Relaxed structures from a DFT study of these cases:
- an O vacancy with added H and OH near the interface of amorphous SiO2 on amorphous InGaZnO4 (model 2)
- an O vacancy near the interface of amorphous SiO2 on amorphous InGaZnO4 (model 2)

They can include metastable forms and reference structures, such as a clean host or a free molecule. Learned potentials proposed many of the starting structures, and made any amorphous part.

A periodic cell (Ga20H2In20O150Si35Zn20), relaxed in r2SCAN:
247
Lattice="11 0 0 0 11 0 0 0 26.7144" pbc="T T T"
In 8.403 5.793 0.1
O 3.519 9.045 0.144
In 10.99 9.033 0.065
Zn 9.034 1.166 0.237
O 6.991 1.464 0.151
Zn 10.731 3.522 0.619
O 7.257 3.963 0.552
O 6.724 6.92 0.758
O 6.785 9.493 0.903
Zn 5.899 0.192 0.985
O 9.743 10.546 0.991
Ga 2.549 10.511 1.113
Zn 2.657 7.553 1.231
O 9.723 7.808 1.291
Zn 2.361 2.543 1.73
O 3.956 6.238 1.689
O 4.233 0.042 1.796
O 9.544 2.41 1.795
O 1.44 9.168 1.814
O 1.026 4.068 2.02
O 9.085 5.329 2.106
O 1.629 0.842 2.165
In 8.478 9.232 2.263
Zn 10.567 0.722 2.45
Zn 10.698 6.567 2.364
In 7.896 3.436 2.594
In 5.717 6.659 2.595
O 1.483 6.829 2.941
O 3.538 3.323 2.968
In 2.833 5.238 3.186
O 6.602 1.995 3.361
O 7.465 7.641 3.46
Ga 4.564 10.257 3.466
O 8.936 10.816 3.54
O 6.749 5.066 3.643
Ga 1.628 8.584 3.64
O 3.533 8.75 3.708
In 0.054 3.604 3.793
Ga 8.487 5.985 3.842
O 6.365 10.185 3.759
Zn 4.817 2.388 4.023
Zn 1.916 0.825 4.268
O 0.159 1.634 4.253
Ga 7.359 0.664 4.431
O 9.143 4.068 4.409
O 4.431 6.251 4.418
O 10.06 6.742 4.435
O 3.858 0.62 4.492
O 0.915 10.008 4.619
O 1.536 4.636 5.077
Zn 6.881 8.679 5.117
Zn 10.082 0.09 5.151
Ga 5.725 5.135 5.327
Ga 3.714 7.71 5.457
O 1.788 7.772 5.545
O 4.563 3.637 5.598
O 8.627 1.34 5.652
O 5.026 9.008 5.965
Ga 2.759 3.61 6.129
In 0.243 6.327 6.121
O 6.643 6.727 6.12
O 8.304 9.569 6.101
O 6.169 0.959 6.231
O 2.358 1.792 6.281
In 9.029 3.241 6.416
O 7.037 4.218 6.403
In 4.295 0.07 6.513
Ga 1.084 9.474 6.463
O 10.978 10.964 6.932
O 3.97 6.671 7.036
O 9.547 5.302 7.125
Zn 7.851 0.384 7.289
Zn 6.139 2.684 7.258
Ga 7.73 5.789 7.315
O 2.685 9.877 7.263
Ga 0.883 1.477 7.412
O 10.882 3.014 7.418
O 10.865 8.315 7.446
Zn 5.567 7.741 7.487
Ga 9.046 8.836 7.577
O 2.793 4.106 7.89
O 8.029 2.268 8.131
O 1.06 6.092 8.182
O 8.202 7.395 8.349
Ga 2.959 5.941 8.36
O 4.414 0.608 8.588
Zn 10.992 4.5 8.669
O 8.364 10.121 8.786
Zn 3.327 2.499 8.864
O 5.382 3.056 8.99
O 1.657 1.425 9.087
O 7.17 5.244 9.057
O 5.414 8.728 9.051
Ga 0.652 7.808 9.227
In 3.537 9.702 9.171
O 2.561 7.747 9.562
Ga 8.584 2.693 9.811
O 4.13 5.735 9.821
Ga 8.702 6.164 9.805
Ga 5.631 4.639 9.9
Zn 9.821 10.575 10.023
O 9.477 4.377 10.146
O 0.477 9.558 10.051
O 9.948 1.507 10.164
O 10.325 7.044 10.237
In 7.033 8.949 10.288
In 5.261 1.332 10.424
Ga 0.681 1.993 10.513
O 3.674 2.631 10.85
O 1.036 3.811 10.83
O 7.333 2.139 11.094
Ga 3.678 7.074 11.139
O 3.486 10.58 11.058
O 7.877 7.125 11.163
O 6.085 10.612 11.314
O 8.725 9.736 11.525
Ga 2.732 3.913 11.664
O 5.888 4.732 11.726
In 1.562 10.113 11.74
Zn 10.578 4.679 11.906
O 5.29 7.851 11.858
O 0.894 1.096 12.09
In 9.667 7.941 12.229
O 2.964 5.684 12.256
O 2.701 8.265 12.302
In 7.622 0.392 12.442
Zn 6.881 3.375 12.655
In 6.691 6.399 12.739
In 4.399 9.633 12.753
O 10.787 6.298 12.86
Zn 1.457 7.064 13.21
O 0.302 9.051 13.32
O 2.577 3.415 13.438
O 6.151 1.825 13.481
O 8.068 4.723 13.475
O 10.325 3.449 13.587
O 8.987 0.741 13.84
O 8.182 7.571 13.81
O 2.423 10.519 13.789
In 0.941 2.091 13.882
O 5.595 10.463 14.195
In 3.436 5.081 14.279
O 5.296 6.169 14.371
Si 9.139 4.071 14.534
Si 1.133 9.87 14.487
Si 5.591 0.98 14.758
O 0.151 0.067 15.011
Si 9.509 0.005 15.147
O 2.204 6.528 15.178
O 4.137 1.52 15.251
Si 8.203 8.098 15.337
O 8.934 9.522 15.326
O 8.235 3.012 15.372
O 4.101 8.25 15.507
O 1.611 2.423 15.743
O 9.789 4.976 15.727
Si 5.332 7.195 15.652
O 6.646 8.074 15.804
O 1.486 8.95 15.762
O 6.574 1.137 16.052
Si 2.615 7.845 16.057
Si 3.134 2.39 16.152
O 3.809 3.977 16.159
O 9.169 0.82 16.494
Si 7.95 1.876 16.48
O 8.964 7.259 16.472
O 5.058 6.186 16.893
Si 9.296 5.793 17.039
Si 4.553 4.75 17.434
O 3.162 1.974 17.703
O 7.995 5.125 17.744
O 2.769 7.805 17.677
O 5.759 3.847 17.939
O 7.918 2.486 17.975
O 10.392 5.952 18.202
H 5.188 8.386 18.253
O 0.794 0.752 18.372
Si 7.286 3.875 18.487
O 3.522 4.999 18.622
Si 1.991 1.804 18.804
H 1.482 7.369 18.779
Si 3.861 8.28 18.852
O 9.901 9.707 19.239
O 1.359 3.221 19.255
O 3.518 9.722 19.466
Si 10.976 10.92 19.518
Si 10.755 6.377 19.731
O 1.135 7.191 19.665
O 3.781 7.187 20.036
O 2.808 1.185 20.056
O 7.335 3.968 20.096
Si 3.717 5.578 20.14
O 10.143 1.039 20.372
O 1.143 10.228 20.42
O 9.672 7.36 20.452
Si 2.696 10.639 20.512
O 10.952 5.01 20.596
Si 9.335 8.935 20.6
Si 1.219 3.997 20.676
O 5.15 5.192 20.731
O 2.543 4.891 20.999
O 7.743 9.044 20.963
Si 6.438 4.477 21.359
O 7.894 0.524 21.831
Si 9.521 0.523 21.782
O 1.084 2.856 21.815
O 9.929 9.906 21.82
O 3.212 10.567 22.017
O 5.887 3.237 22.241
Si 7.287 10.037 22.194
O 7.272 5.504 22.264
O 5.689 9.945 22.275
O 10.126 1.461 22.942
Si 4.444 10.641 23.035
Si 0.519 2.261 23.194
O 9.568 4.986 23.416
O 8.786 7.41 23.369
O 4.934 1.117 23.453
Si 8.214 5.891 23.527
Si 5.337 2.66 23.629
O 7.873 9.763 23.69
O 1.449 1.243 24.061
O 3.973 3.387 24.189
O 0.446 3.485 24.227
O 0.908 6.01 24.281
Si 8.871 8.675 24.379
O 3.937 9.908 24.369
Si 10.744 4.896 24.496
O 6.492 2.877 24.759
O 3.19 7.362 24.792
O 10.317 9.161 24.835
O 7.525 5.665 24.942
Si 2.034 6.383 25.384
Si 3.999 8.652 25.371
O 5.574 8.286 25.46
Si 1.234 1.279 25.68
Si 3.477 3.545 25.721
O 8.154 8.216 25.79
O 2.747 4.974 25.905
O 10.217 4.908 26.053
O 10.81 1.839 26.212
O 2.404 2.38 26.276
O 1.548 10.813 26.274
Si 6.385 2.933 26.38
O 1.289 7.151 26.596
Si 6.735 8.257 26.551
O 4.779 3.208 26.672

A periodic cell (Ga20H2In20O150Si35Zn20, charge +2), relaxed in r2SCAN:
247
Lattice="11 0 0 0 11 0 0 0 26.7144" pbc="T T T"
In 8.361 5.728 0.045
O 6.974 1.445 0.143
In 10.996 9.055 0.082
Zn 9.013 1.19 0.224
O 3.526 9.05 0.165
O 7.238 3.93 0.543
Zn 10.731 3.535 0.607
O 6.733 6.892 0.765
Zn 5.872 0.148 0.914
O 6.786 9.468 0.914
Ga 2.564 10.517 1.128
O 9.733 10.593 1.06
Zn 2.65 7.568 1.236
O 9.752 7.893 1.361
Zn 2.354 2.546 1.701
O 3.943 6.241 1.683
O 4.243 0.053 1.813
O 9.545 2.422 1.802
O 1.449 9.188 1.835
O 1.028 4.069 2.017
O 9.088 5.349 2.074
O 1.638 0.847 2.219
Zn 10.698 6.574 2.348
In 8.441 9.237 2.305
Zn 10.552 0.747 2.479
In 7.886 3.437 2.584
In 5.714 6.647 2.584
O 1.49 6.846 2.919
O 3.509 3.301 2.982
In 2.822 5.234 3.171
O 6.611 2.015 3.414
O 7.462 7.635 3.468
Ga 4.593 10.25 3.471
O 6.755 5.063 3.628
O 8.981 10.848 3.563
Ga 1.628 8.593 3.654
O 3.539 8.756 3.716
In 0.054 3.609 3.787
Ga 8.496 5.983 3.822
O 6.405 10.184 3.768
Zn 4.805 2.378 4.016
O 0.13 1.616 4.234
Zn 1.927 0.855 4.326
O 9.14 4.052 4.395
O 4.431 6.233 4.405
O 10.077 6.72 4.419
O 3.884 0.599 4.524
Ga 7.337 0.683 4.484
O 0.894 10.016 4.643
O 1.537 4.649 5.057
Zn 6.912 8.65 5.138
Zn 10.066 10.995 5.194
Ga 5.734 5.127 5.313
Ga 3.725 7.694 5.444
O 1.796 7.775 5.535
O 4.574 3.621 5.605
O 8.67 1.3 5.697
O 5.055 8.987 5.954
Ga 2.76 3.629 6.107
In 0.24 6.324 6.13
O 6.642 6.719 6.114
O 8.396 9.539 6.053
O 6.222 0.942 6.235
O 2.288 1.822 6.194
In 9.04 3.261 6.415
O 7.047 4.211 6.383
In 4.363 0.005 6.529
Ga 1.111 9.458 6.482
O 10.993 10.97 6.928
O 3.97 6.657 7.022
O 9.547 5.307 7.104
Zn 6.131 2.698 7.24
Ga 7.739 5.792 7.305
O 2.707 9.882 7.268
Zn 7.884 0.399 7.354
Ga 0.878 1.504 7.399
O 10.868 3.025 7.436
Zn 5.563 7.713 7.498
O 10.888 8.315 7.453
Ga 9.063 8.823 7.587
O 2.796 4.092 7.878
O 7.992 2.288 8.133
O 1.067 6.076 8.178
O 8.206 7.388 8.344
Ga 2.963 5.945 8.361
O 4.428 0.627 8.58
Zn 0.038 4.481 8.731
O 8.374 10.115 8.77
Zn 3.367 2.501 8.855
O 5.367 3.068 8.971
O 7.177 5.231 9.037
O 5.428 8.775 9.008
O 1.698 1.449 9.05
Ga 0.665 7.807 9.241
In 3.536 9.703 9.192
O 2.57 7.739 9.548
Ga 8.587 2.676 9.829
O 4.146 5.738 9.807
Ga 8.705 6.145 9.806
Ga 5.647 4.653 9.907
O 9.976 1.494 10.086
O 0.478 9.558 10.053
Zn 9.8 10.56 10.062
O 9.474 4.36 10.155
O 10.327 7.036 10.225
In 6.994 8.91 10.331
In 5.272 1.315 10.457
Ga 0.698 1.975 10.492
O 3.693 2.647 10.825
O 1.042 3.804 10.786
O 7.331 2.106 11.089
Ga 3.694 7.057 11.15
O 3.487 10.586 11.067
O 7.885 7.099 11.161
O 6.074 10.594 11.311
O 8.702 9.718 11.528
Ga 2.726 3.917 11.661
O 5.922 4.717 11.716
O 5.316 7.861 11.823
In 1.562 10.098 11.751
Zn 10.567 4.623 11.924
O 0.899 1.089 12.069
In 9.671 7.938 12.233
O 2.985 5.67 12.257
O 2.717 8.252 12.29
In 7.56 0.337 12.518
Zn 6.923 3.365 12.659
O 10.841 6.29 12.778
In 6.711 6.381 12.756
In 4.386 9.612 12.792
Zn 1.489 7.054 13.256
O 0.321 9.015 13.316
O 2.581 3.39 13.419
O 6.128 1.852 13.482
O 8.107 4.711 13.466
O 10.354 3.45 13.595
O 8.997 0.75 13.821
O 8.229 7.533 13.802
O 2.428 10.493 13.784
In 0.947 2.062 13.884
O 5.674 10.48 14.146
In 3.455 5.044 14.304
O 5.28 6.189 14.321
Si 1.138 9.844 14.495
Si 9.167 4.076 14.552
Si 5.603 0.988 14.765
O 0.153 0.053 14.981
Si 9.509 0.001 15.132
O 2.206 6.515 15.152
O 4.13 1.453 15.256
Si 8.212 8.085 15.327
O 8.927 9.519 15.278
O 8.271 3.017 15.388
O 4.085 8.249 15.475
Si 5.32 7.197 15.634
O 1.619 2.389 15.736
O 9.821 5.008 15.719
O 6.646 8.063 15.738
O 1.479 8.924 15.765
O 6.591 1.155 16.048
Si 2.615 7.823 16.071
Si 3.138 2.334 16.167
O 3.814 3.912 16.164
O 9.178 0.805 16.484
Si 7.973 1.878 16.493
O 8.962 7.272 16.482
O 5.019 6.123 16.797
Si 9.353 5.819 17.054
Si 4.571 4.716 17.421
O 3.153 1.899 17.711
O 2.779 7.753 17.671
O 8.085 5.117 17.783
O 5.813 3.852 17.899
O 7.95 2.479 17.989
O 10.482 6.03 18.18
O 0.766 0.708 18.377
O 5.274 8.192 18.411
Si 7.324 3.878 18.49
O 3.56 4.96 18.628
Si 1.974 1.746 18.807
Si 3.737 8.195 18.927
H 5.912 8.668 18.951
O 1.344 3.168 19.236
O 9.843 9.713 19.251
O 3.449 9.662 19.508
Si 10.936 10.905 19.529
Si 10.852 6.406 19.724
H 1.12 7.114 19.703
O 2.766 1.133 20.079
O 7.313 3.971 20.098
O 3.459 7.127 20.11
Si 3.688 5.531 20.154
O 10.122 1.028 20.398
O 1.084 10.178 20.437
O 9.754 7.378 20.459
Si 2.639 10.591 20.543
O 10.998 5.006 20.559
Si 9.323 8.925 20.616
Si 1.211 3.934 20.66
O 5.165 5.306 20.722
O 2.572 4.755 21.01
O 7.72 9.004 20.971
Si 6.428 4.532 21.342
O 7.86 0.498 21.848
Si 9.489 0.512 21.802
O 1.027 2.808 21.806
O 9.888 9.893 21.851
O 3.155 10.515 22.052
O 5.842 3.319 22.243
O 7.298 5.551 22.225
Si 7.256 10.009 22.199
O 5.655 9.93 22.268
O 10.085 1.443 22.977
Si 4.417 10.643 23.027
Si 0.485 2.238 23.199
O 4.896 1.14 23.382
O 9.568 4.964 23.407
O 8.851 7.402 23.399
Si 8.23 5.893 23.498
Si 5.298 2.677 23.6
O 7.819 9.717 23.706
O 1.419 1.222 24.075
O 3.936 3.386 24.194
O 0.451 3.473 24.232
O 0.899 6.014 24.29
Si 8.863 8.678 24.393
O 3.966 9.943 24.41
Si 10.746 4.886 24.482
O 6.449 2.855 24.748
O 3.174 7.384 24.809
O 7.499 5.651 24.896
O 10.278 9.242 24.88
Si 2.021 6.394 25.391
Si 4.003 8.662 25.379
O 5.571 8.269 25.482
Si 1.211 1.28 25.686
Si 3.453 3.553 25.722
O 8.168 8.177 25.808
O 2.731 4.984 25.925
O 10.207 4.904 26.043
O 10.788 1.837 26.228
O 2.376 2.386 26.294
O 1.529 10.825 26.318
Si 6.352 2.909 26.363
O 1.274 7.169 26.608
Si 6.743 8.229 26.557
O 4.752 3.198 26.679

A periodic cell (Ga20H2In20O150Si35Zn20), relaxed in r2SCAN:
247
Lattice="11 0 0 0 11 0 0 0 26.7144" pbc="T T T"
O 6.968 1.428 0.095
In 8.39 5.75 0.094
In 0.009 9.017 0.097
O 3.542 9.065 0.133
Zn 9.008 1.14 0.229
O 7.242 3.922 0.522
Zn 10.711 3.501 0.627
O 6.719 6.89 0.755
O 6.813 9.473 0.897
Zn 5.895 0.158 0.963
O 9.744 10.536 0.993
Ga 2.557 10.518 1.12
Zn 2.686 7.568 1.24
O 9.745 7.809 1.329
O 3.968 6.241 1.694
O 4.241 0.042 1.802
O 9.514 2.388 1.776
Zn 2.332 2.546 1.755
O 1.467 9.164 1.821
O 0.997 4.069 2.027
O 9.07 5.312 2.093
O 1.623 0.835 2.174
In 8.492 9.226 2.282
Zn 10.71 6.539 2.371
Zn 10.555 0.727 2.453
In 7.885 3.426 2.587
In 5.724 6.66 2.606
O 1.493 6.828 2.948
O 3.525 3.327 2.974
In 2.843 5.247 3.198
O 6.594 1.99 3.361
O 7.472 7.634 3.466
Ga 4.57 10.26 3.475
O 8.938 10.821 3.544
O 6.747 5.059 3.646
Ga 1.633 8.582 3.649
O 3.539 8.752 3.716
In 0.062 3.616 3.824
Ga 8.489 5.971 3.841
O 6.371 10.18 3.763
Zn 4.812 2.393 4.025
Zn 1.913 0.825 4.278
O 0.156 1.639 4.252
Ga 7.357 0.666 4.439
O 9.135 4.06 4.404
O 4.437 6.256 4.422
O 10.071 6.715 4.427
O 3.859 0.623 4.497
O 0.913 10.009 4.621
O 1.541 4.645 5.088
Zn 6.885 8.675 5.126
Zn 10.08 0.093 5.158
Ga 5.726 5.139 5.338
Ga 3.719 7.717 5.463
O 4.562 3.642 5.599
O 1.791 7.776 5.551
O 8.628 1.346 5.655
O 5.031 9.014 5.973
Ga 2.763 3.617 6.139
In 0.242 6.334 6.133
O 6.644 6.731 6.128
O 8.313 9.569 6.099
O 6.174 0.964 6.234
O 2.354 1.801 6.279
In 9.029 3.249 6.421
O 7.035 4.223 6.412
In 4.302 0.073 6.517
Ga 1.084 9.48 6.466
O 10.98 10.972 6.934
O 3.977 6.671 7.031
O 9.546 5.309 7.123
Zn 7.857 0.39 7.294
Zn 6.144 2.686 7.273
Ga 7.73 5.793 7.326
O 2.686 9.886 7.262
Ga 0.885 1.486 7.415
O 10.885 3.023 7.422
O 10.864 8.32 7.444
Zn 5.566 7.747 7.502
Ga 9.042 8.837 7.583
O 2.799 4.114 7.9
O 8.036 2.274 8.132
O 1.063 6.097 8.187
Ga 2.966 5.955 8.362
O 8.191 7.402 8.356
O 4.415 0.624 8.588
Zn 0.011 4.5 8.689
O 8.365 10.127 8.787
Zn 3.334 2.504 8.868
O 5.393 3.063 9.006
O 1.66 1.431 9.088
O 7.184 5.242 9.071
O 5.409 8.747 9.059
Ga 0.657 7.821 9.228
In 3.527 9.722 9.176
O 2.568 7.753 9.541
Ga 8.591 2.71 9.809
O 4.168 5.766 9.802
Ga 8.705 6.179 9.817
Ga 5.644 4.646 9.919
O 0.504 9.581 10.037
Zn 9.833 10.574 10.011
O 9.946 1.51 10.171
O 9.484 4.391 10.151
O 10.318 7.079 10.232
In 7.023 8.955 10.309
In 5.259 1.339 10.437
Ga 0.68 1.995 10.512
O 1.026 3.819 10.811
O 3.676 2.646 10.852
O 7.344 2.169 11.093
Ga 3.699 7.095 11.12
O 3.495 10.612 11.06
O 7.875 7.13 11.182
O 6.102 10.633 11.329
O 8.736 9.746 11.521
Ga 2.719 3.924 11.651
In 1.567 10.128 11.746
O 5.892 4.75 11.75
Zn 10.57 4.679 11.912
O 5.303 7.876 11.864
O 0.899 1.11 12.095
O 2.972 5.699 12.213
In 9.656 7.955 12.248
O 2.71 8.284 12.265
In 7.666 0.427 12.42
Zn 6.903 3.397 12.669
O 10.775 6.308 12.841
In 6.688 6.42 12.774
In 4.399 9.657 12.759
Zn 1.451 7.08 13.157
O 0.311 9.06 13.318
O 2.546 3.448 13.426
O 6.218 1.817 13.474
O 8.06 4.746 13.527
O 10.32 3.48 13.603
O 9.013 0.739 13.846
O 8.178 7.583 13.84
O 2.435 10.508 13.799
In 0.923 2.109 13.886
In 3.445 5.112 14.237
O 5.552 10.484 14.227
O 5.276 6.23 14.402
Si 1.14 9.869 14.498
Si 9.147 4.098 14.573
Si 5.614 1.009 14.757
O 0.167 0.076 15.015
O 2.155 6.545 15.044
Si 9.525 0.005 15.157
O 4.183 1.653 15.185
O 8.957 9.52 15.341
O 8.271 3.017 15.406
Si 8.19 8.114 15.368
O 4.036 8.252 15.597
O 1.614 2.432 15.736
Si 5.307 7.249 15.7
O 9.807 5.003 15.768
O 6.624 8.136 15.813
O 1.456 8.948 15.783
Si 2.532 7.78 16.04
O 6.597 1.138 16.055
Si 3.147 2.455 16.11
O 3.728 4.077 16.161
O 9.187 0.813 16.507
Si 7.971 1.873 16.502
O 8.931 7.266 16.514
O 5.086 6.248 16.95
Si 9.317 5.814 17.089
Si 4.617 4.771 17.393
O 3.228 1.968 17.635
O 5.857 3.802 17.602
O 2.583 7.463 17.613
O 8.031 5.127 17.802
O 7.963 2.472 18.006
O 10.429 6.016 18.262
O 0.847 0.757 18.395
Si 7.255 3.853 18.438
O 3.77 4.893 18.733
Si 2.113 1.752 18.773
Si 2.454 8.007 19.14
O 1.498 3.155 19.286
O 9.978 9.741 19.284
H 1.033 8.115 19.413
O 3.19 9.44 19.405
Si 10.978 0.015 19.56
O 3.013 1.065 19.936
Si 10.353 5.962 19.893
O 6.9 3.859 20.008
O 9.222 4.871 20.239
Si 3.79 5.511 20.235
O 3.143 6.971 20.164
O 10.07 1.103 20.367
O 0.695 5.326 20.542
O 10.029 7.427 20.54
Si 2.714 10.576 20.474
O 1.114 10.447 20.584
Si 1.503 3.928 20.708
Si 9.478 8.942 20.651
O 5.255 5.655 20.864
O 7.876 8.959 21.005
O 2.977 4.443 21.131
H 9.124 4.655 21.17
Si 6.335 4.56 21.351
Si 9.511 0.556 21.796
O 1.049 2.838 21.81
O 7.888 0.479 21.853
O 9.981 9.96 21.868
O 3.32 10.443 21.936
O 5.662 3.396 22.241
O 7.41 5.362 22.233
Si 7.362 9.961 22.214
O 5.769 9.841 22.306
O 10.094 1.515 22.954
Si 4.512 10.589 22.99
Si 0.52 2.254 23.208
O 4.959 1.102 23.314
O 9.645 4.958 23.39
O 8.807 7.352 23.379
Si 8.26 5.827 23.53
Si 5.246 2.657 23.594
O 7.941 9.718 23.719
O 1.422 1.206 24.068
O 3.865 3.283 24.21
O 0.515 3.481 24.244
O 0.945 6.013 24.294
Si 8.912 8.61 24.403
O 3.978 9.917 24.353
Si 10.799 4.886 24.507
O 6.416 2.864 24.716
O 3.218 7.364 24.803
O 7.55 5.578 24.923
O 10.361 9.073 24.858
Si 2.066 6.384 25.403
Si 4.027 8.664 25.365
O 5.601 8.288 25.457
Si 1.204 1.26 25.689
Si 3.438 3.511 25.747
O 8.178 8.136 25.801
O 2.764 4.967 25.923
O 10.229 4.897 26.045
O 10.773 1.823 26.193
O 2.354 2.368 26.312
Si 6.357 2.902 26.344
O 1.534 10.801 26.289
O 1.318 7.146 26.614
Si 6.753 8.231 26.556
O 4.756 3.171 26.673

A periodic cell (Ga20H2In20O150Si35Zn20), relaxed in r2SCAN:
247
Lattice="11 0 0 0 11 0 0 0 26.7144" pbc="T T T"
O 6.978 1.467 0.128
In 8.411 5.796 0.105
In 10.983 9.045 0.06
O 3.513 9.056 0.14
Zn 9.023 1.169 0.236
O 7.253 3.965 0.54
Zn 10.726 3.525 0.625
O 6.734 6.927 0.761
O 6.776 9.499 0.905
Zn 5.894 0.201 0.982
O 9.736 10.552 0.991
Ga 2.544 10.518 1.117
Zn 2.652 7.56 1.23
O 9.718 7.809 1.28
Zn 2.356 2.549 1.738
O 3.959 6.251 1.687
O 4.23 0.048 1.798
O 9.533 2.41 1.788
O 1.435 9.174 1.814
O 1.022 4.071 2.023
O 9.088 5.33 2.104
O 1.624 0.848 2.166
In 8.475 9.238 2.264
Zn 10.698 6.579 2.365
Zn 10.56 0.73 2.454
In 7.893 3.441 2.592
In 5.72 6.668 2.596
O 1.486 6.836 2.938
O 3.548 3.334 2.957
In 2.84 5.247 3.188
O 6.602 1.997 3.358
O 7.471 7.645 3.461
Ga 4.568 10.263 3.469
O 8.94 10.819 3.542
O 6.752 5.071 3.641
Ga 1.632 8.591 3.642
O 3.536 8.756 3.706
In 0.06 3.616 3.805
Ga 8.491 5.986 3.844
O 6.37 10.19 3.758
Zn 4.817 2.394 4.022
Zn 1.917 0.833 4.276
O 0.159 1.642 4.252
Ga 7.361 0.67 4.436
O 9.143 4.072 4.408
O 4.437 6.258 4.417
O 10.068 6.743 4.431
O 3.862 0.627 4.495
O 0.92 10.016 4.622
O 1.545 4.644 5.078
Zn 6.89 8.685 5.12
Zn 10.086 0.093 5.156
Ga 5.73 5.14 5.329
Ga 3.72 7.716 5.458
O 1.794 7.779 5.543
O 4.565 3.645 5.594
O 8.632 1.345 5.653
O 5.032 9.014 5.962
Ga 2.765 3.618 6.136
In 0.25 6.337 6.125
O 6.651 6.731 6.118
O 8.313 9.574 6.105
O 6.176 0.964 6.233
O 2.36 1.8 6.28
In 9.036 3.245 6.418
O 7.042 4.222 6.403
In 4.303 0.076 6.518
Ga 1.093 9.482 6.468
O 10.987 10.972 6.934
O 3.978 6.676 7.035
O 9.556 5.306 7.118
Zn 7.86 0.387 7.296
Zn 6.151 2.687 7.264
Ga 7.739 5.794 7.314
O 2.694 9.881 7.269
Ga 0.892 1.484 7.419
O 10.892 3.021 7.416
O 10.875 8.322 7.449
Zn 5.574 7.747 7.486
Ga 9.054 8.842 7.584
O 2.806 4.114 7.896
O 8.041 2.271 8.135
O 1.07 6.097 8.181
O 8.214 7.396 8.347
Ga 2.971 5.951 8.366
O 4.422 0.617 8.592
Zn -0.001 4.507 8.668
O 8.375 10.124 8.793
Zn 3.338 2.509 8.876
O 5.394 3.064 8.994
O 5.429 8.746 9.041
O 1.67 1.433 9.091
O 7.188 5.244 9.056
Ga 0.664 7.814 9.232
In 3.549 9.709 9.179
O 2.572 7.75 9.563
Ga 8.601 2.694 9.817
O 4.153 5.748 9.82
Ga 8.715 6.167 9.805
Ga 5.648 4.648 9.904
Zn 9.826 10.578 10.037
O 9.496 4.379 10.146
O 0.484 9.558 10.065
O 9.967 1.509 10.165
O 10.338 7.045 10.235
In 7.033 8.951 10.304
In 5.281 1.343 10.426
Ga 0.698 1.992 10.524
O 1.056 3.807 10.849
O 3.692 2.636 10.86
O 7.352 2.142 11.102
Ga 3.695 7.075 11.147
O 3.495 10.58 11.068
O 7.894 7.128 11.163
O 6.095 10.624 11.314
O 8.732 9.739 11.538
Ga 2.749 3.91 11.686
O 5.918 4.74 11.726
O 5.313 7.87 11.844
In 1.575 10.107 11.754
Zn 10.598 4.681 11.911
O 0.91 1.093 12.101
In 9.689 7.943 12.228
O 2.99 5.681 12.264
O 2.721 8.261 12.31
In 7.623 0.389 12.463
Zn 6.914 3.386 12.658
In 6.71 6.411 12.743
In 4.41 9.636 12.768
O 10.812 6.301 12.856
Zn 1.478 7.064 13.237
O 0.324 9.044 13.335
O 6.174 1.849 13.497
O 2.595 3.418 13.462
O 8.09 4.73 13.496
O 10.346 3.456 13.601
O 8.216 7.57 13.807
O 2.444 10.51 13.804
O 8.997 0.753 13.852
In 0.954 2.093 13.892
O 5.646 10.476 14.179
In 3.462 5.089 14.298
O 5.298 6.212 14.342
Si 1.152 9.863 14.505
Si 9.167 4.086 14.551
Si 5.621 0.988 14.764
O 0.165 0.066 15.012
Si 9.524 0.009 15.153
O 2.218 6.53 15.19
O 4.157 1.495 15.255
Si 8.218 8.101 15.333
O 8.948 9.527 15.327
O 8.272 3.032 15.407
O 4.101 8.267 15.512
Si 5.336 7.218 15.65
O 9.831 4.998 15.735
O 1.627 2.391 15.758
O 6.659 8.085 15.775
O 1.495 8.948 15.786
O 6.598 1.152 16.064
Si 2.626 7.843 16.087
Si 3.154 2.364 16.156
O 3.821 3.946 16.172
O 9.189 0.82 16.506
Si 7.977 1.884 16.498
O 8.965 7.268 16.482
O 5.048 6.146 16.824
Si 9.36 5.819 17.051
Si 4.579 4.739 17.426
O 3.184 1.931 17.706
O 2.794 7.777 17.694
O 8.098 5.125 17.803
O 5.813 3.869 17.919
O 7.946 2.485 18
O 10.494 6.036 18.176
O 0.793 0.724 18.359
Si 7.327 3.887 18.5
O 5.3 8.192 18.466
O 3.567 4.985 18.635
Si 1.995 1.77 18.786
Si 3.752 8.208 18.948
H 5.929 8.661 19.024
O 1.353 3.185 19.225
O 9.872 9.723 19.223
O 3.472 9.68 19.52
Si 10.956 10.922 19.507
Si 10.86 6.412 19.717
H 1.13 7.117 19.703
O 2.784 1.159 20.062
O 7.318 3.985 20.11
O 3.462 7.142 20.134
Si 3.693 5.545 20.163
O 10.132 1.045 20.364
O 9.763 7.393 20.441
O 1.103 10.206 20.426
Si 2.657 10.623 20.538
O 0.002 5.013 20.554
Si 9.335 8.942 20.588
Si 1.215 3.94 20.655
O 5.167 5.313 20.735
O 7.73 9.027 20.93
O 2.573 4.764 21.01
Si 6.426 4.529 21.359
O 7.865 0.517 21.791
Si 9.494 0.532 21.768
O 1.03 2.805 21.789
O 9.898 9.915 21.814
O 3.172 10.564 22.045
O 5.834 3.299 22.229
O 5.665 9.944 22.232
Si 7.267 10.03 22.166
O 7.278 5.533 22.268
O 10.081 1.459 22.945
Si 4.438 10.65 23.023
Si 0.484 2.246 23.191
O 4.941 1.131 23.403
O 9.572 4.998 23.409
O 8.8 7.427 23.365
Si 8.225 5.909 23.529
Si 5.315 2.68 23.611
O 7.846 9.761 23.663
O 1.416 1.23 24.058
O 3.944 3.378 24.183
O 0.443 3.487 24.205
O 0.91 6.014 24.275
Si 8.862 8.697 24.372
O 3.969 9.927 24.377
Si 10.747 4.899 24.49
O 6.472 2.893 24.74
O 3.18 7.382 24.781
O 10.301 9.201 24.828
O 7.538 5.684 24.944
Si 2.032 6.395 25.379
Si 3.999 8.662 25.372
O 5.568 8.274 25.466
Si 1.218 1.283 25.68
Si 3.462 3.549 25.718
O 8.146 8.243 25.78
O 2.747 4.986 25.9
O 10.222 4.906 26.046
O 10.794 1.847 26.204
O 2.386 2.387 26.269
O 1.54 10.819 26.277
Si 6.376 2.94 26.365
O 1.285 7.164 26.589
Si 6.733 8.263 26.553
O 4.769 3.212 26.661
